Relaxed structures: Mo(110) on Ta-ended TaN(10−11) (tungsten carbide structure)

The metal film is strained to fit the substrate, and the learned potential PET-MAD placed it. DFT then relaxed the substrate's upper half and the film's two nearest planes, with the rest of the film rigid.

The substrate's slab alone (30 N and 30 Ta atoms), relaxed in r2SCAN+rVV10:
60
Lattice="6.1273 -5.4745 0 3.1341 8.2117 0 0 0 28.0596" pbc="T T F"
N 4.024 -3.107 5.5
N 0.96 -0.37 5.5
N 5.068 -0.37 5.5
N 2.005 2.368 5.5
N 6.113 2.367 5.5
N 3.049 5.105 5.5
Ta 6.26 -3.961 5.764
Ta 3.197 -1.223 5.764
Ta 7.305 -1.223 5.764
Ta 4.241 1.514 5.764
Ta 8.35 1.514 5.764
Ta 5.286 4.251 5.764
N 6.229 -2.38 7.324
N 3.166 0.358 7.324
N 7.274 0.358 7.324
N 4.21 3.095 7.324
N 8.319 3.095 7.324
N 5.255 5.832 7.324
Ta 4.169 -3.161 7.636
Ta 1.105 -0.423 7.636
Ta 5.213 -0.423 7.636
Ta 2.15 2.314 7.636
Ta 6.258 2.314 7.636
Ta 3.194 5.051 7.636
N 4.214 -1.608 9.235
N 1.15 1.129 9.235
N 5.259 1.129 9.235
N 2.195 3.866 9.235
N 6.303 3.866 9.235
N 3.24 6.603 9.235
Ta 6.268 -2.392 9.552
Ta 3.205 0.345 9.552
Ta 7.313 0.345 9.552
Ta 4.249 3.082 9.552
Ta 8.358 3.082 9.552
Ta 5.294 5.819 9.552
N 5.274 -3.58 11.167
N 2.211 -0.843 11.167
N 6.319 -0.843 11.167
N 3.255 1.894 11.167
N 7.364 1.894 11.167
N 4.3 4.631 11.167
Ta 4.254 -1.623 11.458
Ta 1.191 1.114 11.458
Ta 5.299 1.114 11.458
Ta 2.235 3.852 11.458
Ta 6.344 3.851 11.458
Ta 3.28 6.589 11.458
N 3.295 -2.825 12.994
N 0.232 -0.087 12.994
N 4.34 -0.087 12.994
N 1.276 2.65 12.994
N 5.385 2.65 12.994
N 2.321 5.387 12.994
Ta 5.294 -3.588 13.332
Ta 2.231 -0.85 13.332
Ta 6.339 -0.85 13.332
Ta 3.275 1.887 13.332
Ta 7.384 1.887 13.332
Ta 4.32 4.624 13.332

The strained film alone (40 Mo atoms), relaxed in r2SCAN+rVV10:
40
Lattice="6.1273 -5.4745 0 3.1341 8.2117 0 0 0 28.0596" pbc="T T F"
Mo 4.188 -2.27 15.634
Mo 1.424 -0.901 15.634
Mo 6.354 -0.901 15.634
Mo 3.59 0.467 15.634
Mo 0.825 1.836 15.634
Mo 5.755 1.836 15.634
Mo 2.991 3.205 15.634
Mo 7.921 3.205 15.634
Mo 5.157 4.573 15.634
Mo 2.393 5.942 15.634
Mo 5.573 -2.954 17.808
Mo 2.809 -1.585 17.808
Mo 4.974 -0.217 17.808
Mo 2.21 1.152 17.808
Mo 7.14 1.152 17.808
Mo 4.376 2.521 17.808
Mo 1.612 3.889 17.808
Mo 6.542 3.889 17.808
Mo 3.777 5.258 17.808
Mo 3.179 7.995 17.808
Mo 4.19 -2.271 20.077
Mo 1.425 -0.903 20.077
Mo 6.355 -0.903 20.077
Mo 3.591 0.466 20.077
Mo 0.827 1.835 20.077
Mo 5.757 1.835 20.077
Mo 2.992 3.203 20.077
Mo 7.922 3.203 20.077
Mo 5.158 4.572 20.077
Mo 2.394 5.94 20.077
Mo 5.572 -2.956 22.299
Mo 2.807 -1.587 22.299
Mo 4.973 -0.218 22.299
Mo 2.209 1.15 22.299
Mo 7.139 1.15 22.299
Mo 4.374 2.519 22.299
Mo 1.61 3.888 22.299
Mo 6.54 3.888 22.299
Mo 3.776 5.256 22.299
Mo 3.177 7.993 22.299
